Relaxed structures: Pnma SrSnO3(010) on P42/nmc HfO2(001)

2 cells of SrSnO3(010) on 5 of HfO2(001), with [10-1] along [120]; the film is strained by −1.4% and −1.5% in the plane and +1.2% along its normal. The learned potential PET-MAD placed the film on the substrate, for up to three pairs of terminations. DFT then relaxed up to 6 Å on each side of the interface, with the rest of the substrate held and the rest of the film rigid, and the same atoms of each slab alone.

The strained slab of Pnma SrSnO3(010) alone (60 O, 20 Sn and 20 Sr atoms), relaxed in r2SCAN+rVV10:
100
Lattice="3.5642 7.1284 0 -7.1284 3.5642 0 0 0 32" pbc="T T F"
O -2.208 3.578 6.692
O 0.633 3.973 6.686
O -3.99 8.924 6.692
O -1.15 9.32 6.686
Sn -0.605 2.405 6.965
Sn -4.14 4.092 6.965
Sn 1.207 5.874 6.965
Sn -2.388 7.751 6.965
O -6.018 4.844 7.156
O -3.439 6.022 7.157
O -0.671 6.626 7.156
O 1.907 7.804 7.157
Sr -1.611 5.036 8.913
Sr -5.143 6.734 8.911
Sr 0.202 8.515 8.912
Sr -3.392 10.382 8.913
O -0.632 2.698 8.974
O -3.991 3.84 8.974
O 1.355 5.622 8.974
O -2.416 8.043 8.974
O -6.061 4.75 10.733
O -3.529 6.071 10.724
O -0.714 6.532 10.733
O 1.817 7.853 10.724
Sn -0.57 2.361 11.012
Sn -4.136 4.149 11.012
Sn 1.21 5.931 11.012
Sn -2.352 7.707 11.012
O -2.213 3.538 11.269
O 0.601 4.004 11.277
O -3.995 8.884 11.269
O -1.181 9.35 11.276
Sr -3.108 1.554 13.046
O -0.527 2.005 13.046
O -4.298 4.469 13.046
Sr -1.309 5.05 13.046
O 1.048 6.251 13.046
Sr -4.89 6.9 13.046
O -2.309 7.351 13.046
Sr -3.091 10.397 13.046
O -2.219 3.525 14.819
O 0.59 4.009 14.81
O -4.002 8.872 14.819
O -1.192 9.355 14.81
Sn -0.571 2.364 15.092
Sn -4.136 4.146 15.091
Sn 1.21 5.928 15.091
Sn -2.353 7.71 15.092
O -6.053 4.764 15.363
O -3.511 6.064 15.375
O -0.707 6.546 15.363
O 1.835 7.846 15.375
O -0.615 2.723 17.137
O -3.975 3.823 17.137
Sr -1.619 5.023 17.138
O 1.371 5.605 17.137
Sr -5.163 6.742 17.137
O -2.397 8.069 17.137
Sr 0.183 8.524 17.137
Sr -3.401 10.369 17.138
O -6.053 4.765 18.912
O -3.51 6.062 18.899
O -0.706 6.547 18.912
O 1.837 7.844 18.899
Sn -0.571 2.364 19.182
Sn -4.136 4.146 19.183
Sn 1.21 5.928 19.183
Sn -2.353 7.71 19.182
O -2.22 3.524 19.454
O 0.588 4.011 19.465
O -4.002 8.87 19.454
O -1.194 9.357 19.465
O -0.533 2.022 21.227
O -4.3 4.446 21.227
Sr -1.304 5.066 21.204
O 1.046 6.229 21.227
Sr -4.882 6.893 21.206
O -2.315 7.369 21.227
Sr 0.464 8.675 21.206
Sr -3.086 10.412 21.204
O -2.185 3.601 23.029
O 0.663 3.971 23.026
O -3.967 8.947 23.029
O -1.119 9.317 23.026
Sn -0.575 2.353 23.28
Sn -4.145 4.152 23.28
Sn 1.201 5.935 23.28
Sn -2.357 7.699 23.28
O -6.101 4.674 23.466
O -3.608 6.107 23.475
O -0.755 6.457 23.466
O 1.739 7.889 23.475
Sr -1.598 4.917 25.168
Sr -5.209 6.837 25.169
Sr 0.138 8.619 25.169
Sr -3.38 10.263 25.168
O -0.579 2.624 25.316
O -3.991 3.931 25.316
O 1.355 5.713 25.316
O -2.361 7.971 25.316

The interface (35 Hf, 130 O, 20 Sn and 20 Sr atoms), relaxed in r2SCAN+rVV10:
205
Lattice="3.5642 7.1284 0 -7.1284 3.5642 0 0 0 51.84" pbc="T T F"
O -5.373 3.572 6.763
O -1.809 3.572 6.763
O 1.755 3.572 6.763
O -1.809 7.136 6.763
O 1.755 7.136 6.763
Hf -1.805 1.789 7.707
Hf -5.369 5.354 7.707
Hf -1.805 5.354 7.707
Hf 1.76 5.354 7.707
Hf -1.805 8.918 7.707
O -0.022 1.791 8.641
O -3.586 5.355 8.641
O -0.022 5.355 8.641
O -3.586 8.92 8.641
O -0.022 8.92 8.641
O -5.367 3.571 9.372
O -1.803 3.571 9.372
O 1.761 3.571 9.372
O -1.803 7.135 9.372
O 1.761 7.135 9.372
Hf -3.588 3.565 10.345
Hf -0.024 3.565 10.345
Hf -3.588 7.129 10.345
Hf -0.024 7.129 10.345
Hf 3.541 7.129 10.345
O -0.004 1.783 11.344
O -3.569 5.347 11.344
O -0.004 5.347 11.344
O -3.569 8.911 11.344
O -0.004 8.911 11.344
O -5.345 3.564 11.942
O -1.78 3.564 11.942
O -5.345 7.129 11.942
O -1.78 7.129 11.942
O 1.784 7.129 11.942
Hf -1.782 1.782 12.956
Hf -5.346 5.346 12.956
Hf -1.782 5.346 12.956
Hf 1.782 5.346 12.956
Hf -1.782 8.911 12.956
O -3.564 1.782 13.994
O 0 1.782 13.994
O -3.564 5.346 13.994
O 0 5.346 13.994
O -3.564 8.911 13.994
O -5.346 3.564 14.493
O -1.782 3.564 14.493
O 1.782 3.564 14.493
O -1.782 7.128 14.493
O 1.782 7.128 14.493
Hf 0 0 15.532
Hf -3.564 3.564 15.532
Hf 0 3.564 15.532
Hf -3.564 7.128 15.532
Hf 0 7.128 15.532
O -3.564 1.782 16.57
O 0 1.782 16.57
O -3.564 5.346 16.57
O 0 5.346 16.57
O -3.564 8.911 16.57
O -5.346 3.564 17.07
O -1.782 3.564 17.07
O 1.782 3.564 17.07
O -1.782 7.128 17.07
O 1.782 7.128 17.07
Hf -1.782 1.782 18.108
Hf -5.346 5.346 18.108
Hf -1.782 5.346 18.108
Hf 1.782 5.346 18.108
Hf -1.782 8.911 18.108
O 0.007 1.769 19.098
O 0.005 5.191 19.068
O -3.558 5.296 19.117
O -3.559 8.943 19.141
O -0.027 8.903 19.12
O -1.769 3.515 19.642
O 1.711 7.139 19.633
O -5.278 7.088 19.815
O -1.784 7.116 19.78
O -5.346 3.583 19.877
Hf -0.014 3.548 20.683
Hf -3.482 3.692 20.677
Hf 3.453 7.144 20.662
Hf -3.538 7.191 20.841
Hf 0.001 7.353 20.787
O 0.001 1.747 21.628
O 0.101 5.412 21.603
O -3.392 1.988 21.666
O -3.326 5.391 21.75
O -3.639 8.986 21.755
O -1.554 3.641 22.296
O 1.75 7.204 22.262
O -1.619 7.406 22.566
O -5.2 6.998 22.724
Hf -1.566 5.473 23.144
Hf -1.64 1.852 23.194
Hf 1.769 5.38 23.18
O -5.196 3.621 23.469
Hf -5.061 5.45 24.141
Hf -1.818 8.92 24.111
O -3.292 1.789 24.315
O 0.086 5.408 24.3
O -0.04 1.826 24.357
O -2.965 5.637 24.496
O -3.95 9.034 24.533
O -1.878 8.889 26.143
O -5.023 5.46 26.18
Sr -0.068 0.591 26.473
Sr 1.634 4.484 26.513
Sr -1.41 6.102 26.501
Sr -3.1 2.452 26.608
O -0.714 3.713 26.578
O 0.915 7.046 26.597
O -3.127 6.956 28.07
O 2.729 5.868 28.233
O -2.782 4.197 28.329
O -1.323 1.614 28.395
Sn -4.393 5.379 28.36
Sn -2.495 8.854 28.421
Sn -0.795 3.571 28.549
O -5.564 3.706 28.52
Sn 1.063 7.098 28.582
O 1.18 3.005 28.758
O -0.13 5.478 28.846
O -0.605 8.299 28.774
Sr 0.16 1.05 30.509
Sr -3.546 2.835 30.537
O -4.068 5.409 30.499
Sr -1.722 6.343 30.546
O -2.803 8.736 30.501
O -1.103 3.394 30.56
Sr 1.883 4.562 30.562
O 1.438 7.141 30.569
O 1.156 2.933 32.3
O -5.49 3.688 32.292
O -0.143 5.47 32.292
O -0.627 8.279 32.3
Sn -0.763 3.555 32.574
Sn -4.326 5.336 32.573
Sn 1.02 7.118 32.573
Sn -2.545 8.901 32.574
O -2.682 4.173 32.844
O 2.665 5.956 32.844
O -1.385 1.64 32.857
O -3.167 6.987 32.857
Sr 0.149 0.725 34.618
Sr -3.353 2.53 34.619
O -0.449 3.735 34.619
Sr 1.993 4.312 34.619
O -4.681 5.271 34.618
Sr -1.633 6.071 34.618
O 0.665 7.053 34.618
O -2.231 9.081 34.619
O -1.387 1.64 36.381
O -2.681 4.174 36.393
O 2.666 5.956 36.393
O -3.169 6.987 36.381
Sn -0.763 3.555 36.664
Sn -4.326 5.336 36.665
Sn 1.02 7.119 36.665
Sn -2.545 8.901 36.664
O 1.155 2.931 36.936
O -5.487 3.688 36.947
O -0.141 5.47 36.947
O -0.627 8.277 36.936
Sr 0.111 1.039 38.709
Sr -3.517 2.794 38.709
O -1.076 3.374 38.709
Sr 1.83 4.576 38.709
O -3.97 5.4 38.71
Sr -1.671 6.386 38.709
O 1.376 7.182 38.71
O -2.858 8.721 38.709
O 1.156 2.933 40.483
O -5.49 3.688 40.474
O -0.143 5.47 40.474
O -0.627 8.279 40.483
Sn -0.766 3.553 40.746
Sn -4.325 5.336 40.746
Sn 1.022 7.118 40.746
Sn -2.548 8.899 40.746
O -1.369 1.628 41.033
O -2.688 4.156 41.021
O 2.658 5.939 41.021
O -3.152 6.975 41.033
Sr 0.134 0.734 42.844
Sr -3.348 2.541 42.843
O -0.458 3.713 42.783
Sr 1.998 4.324 42.843
O -4.663 5.267 42.781
Sr -1.648 6.08 42.844
O 0.684 7.049 42.781
O -2.24 9.06 42.783
O -1.454 1.669 44.594
O -2.645 4.238 44.601
O 2.701 6.02 44.601
O -3.236 7.015 44.594
Sn -0.711 3.551 44.799
Sn -4.366 5.301 44.798
Sn 0.98 7.083 44.798
Sn -2.493 8.898 44.799
O 1.195 2.982 45.065
O -5.556 3.707 45.074
O -0.21 5.489 45.074
O -0.587 8.329 45.065

The strained slab of Pnma SrSnO3(010) alone (60 O, 20 Sn and 20 Sr atoms), relaxed in r2SCAN+rVV10:
100
Lattice="3.5642 7.1284 0 -7.1284 3.5642 0 0 0 32" pbc="T T F"
O -0.555 3.71 6.682
O -4.587 5.332 6.682
O 0.758 7.114 6.682
O -2.336 9.055 6.682
Sr 0.25 0.757 6.832
Sr -3.457 2.492 6.833
Sr 1.888 4.274 6.833
Sr -1.534 6.104 6.832
O -1.294 1.594 8.53
O -2.729 4.085 8.537
O 2.618 5.867 8.535
O -3.076 6.94 8.531
Sn -0.773 3.55 8.717
Sn -4.318 5.339 8.717
Sn 1.028 7.121 8.716
Sn -2.555 8.896 8.717
O 1.19 3.008 8.963
O -5.564 3.727 8.966
O -0.217 5.509 8.967
O -0.592 8.354 8.965
Sr 0.098 1.042 10.791
Sr -3.51 2.808 10.793
O -1.056 3.393 10.775
Sr 1.835 4.591 10.793
O -4 5.391 10.775
Sr -1.684 6.389 10.791
O 1.347 7.173 10.775
O -2.839 8.74 10.775
O 1.153 2.937 12.544
O -5.493 3.693 12.535
O -0.146 5.475 12.535
O -0.629 8.284 12.544
Sn -0.766 3.559 12.818
Sn -4.329 5.341 12.817
Sn 1.017 7.123 12.817
Sn -2.548 8.906 12.818
O -1.388 1.645 13.101
O -2.684 4.178 13.088
O 2.662 5.96 13.088
O -3.17 6.991 13.101
Sr 0.146 0.73 14.862
Sr -3.356 2.534 14.863
O -0.452 3.739 14.863
Sr 1.99 4.316 14.863
O -4.684 5.276 14.862
Sr -1.636 6.076 14.862
O 0.662 7.058 14.862
O -2.234 9.086 14.863
O -1.39 1.645 16.624
O -2.684 4.179 16.637
O 2.663 5.961 16.637
O -3.172 6.992 16.624
Sn -0.765 3.559 16.908
Sn -4.329 5.341 16.909
Sn 1.017 7.123 16.909
Sn -2.547 8.906 16.908
O 1.152 2.936 17.18
O -5.49 3.692 17.191
O -0.144 5.474 17.191
O -0.63 8.282 17.18
Sr 0.108 1.044 18.953
Sr -3.52 2.798 18.953
O -1.079 3.379 18.953
Sr 1.827 4.58 18.953
O -3.973 5.405 18.954
Sr -1.674 6.39 18.953
O 1.373 7.187 18.954
O -2.861 8.726 18.953
O 1.153 2.937 20.727
O -5.493 3.693 20.718
O -0.146 5.475 20.718
O -0.629 8.284 20.727
Sn -0.769 3.557 20.99
Sn -4.327 5.341 20.989
Sn 1.019 7.123 20.989
Sn -2.551 8.904 20.99
O -1.372 1.633 21.277
O -2.691 4.161 21.265
O 2.655 5.943 21.265
O -3.154 6.979 21.277
O -0.46 3.718 23.027
O -4.665 5.272 23.025
O 0.681 7.054 23.025
O -2.243 9.064 23.027
Sr 0.131 0.738 23.088
Sr -3.351 2.546 23.087
Sr 1.995 4.328 23.087
Sr -1.651 6.085 23.088
O -1.456 1.673 24.838
O -2.648 4.243 24.845
O 2.698 6.025 24.845
O -3.239 7.02 24.838
Sn -0.714 3.556 25.043
Sn -4.369 5.306 25.041
Sn 0.977 7.088 25.041
Sn -2.496 8.902 25.043
O 1.192 2.987 25.308
O -5.559 3.712 25.318
O -0.213 5.494 25.318
O -0.59 8.334 25.308
